Relaxed crystal structures

MnP (P63/mmc), relaxed in r2SCAN:
{"group": "P6_3/mmc", "cell": {"a": 3.451, "c": 11.333}, "sites": [["Mn", "4f", "1/3", "2/3", 0.126], ["P", "2a", 0, 0, 0], ["P", "2d", "1/3", "2/3", 0.75]]}

MnSi (Cmcm), relaxed in r2SCAN:
{"group": "Cmcm", "cell": {"a": 2.704, "b": 5.1, "c": 7.175}, "sites": [["Mn", "4a", 0, 0, 0], ["Si", "4c", 0, 0.3214, 0.25]]}

MnAs (R-3m), relaxed in r2SCAN:
{"group": "R-3m", "cell": {"a": 3.736, "c": 26.355}, "sites": [["Mn", "3a", 0, 0, 0], ["Mn", "6c", 0, 0, 0.111], ["As", "3b", 0, 0, 0.5], ["As", "6c", 0, 0, 0.2791]]}
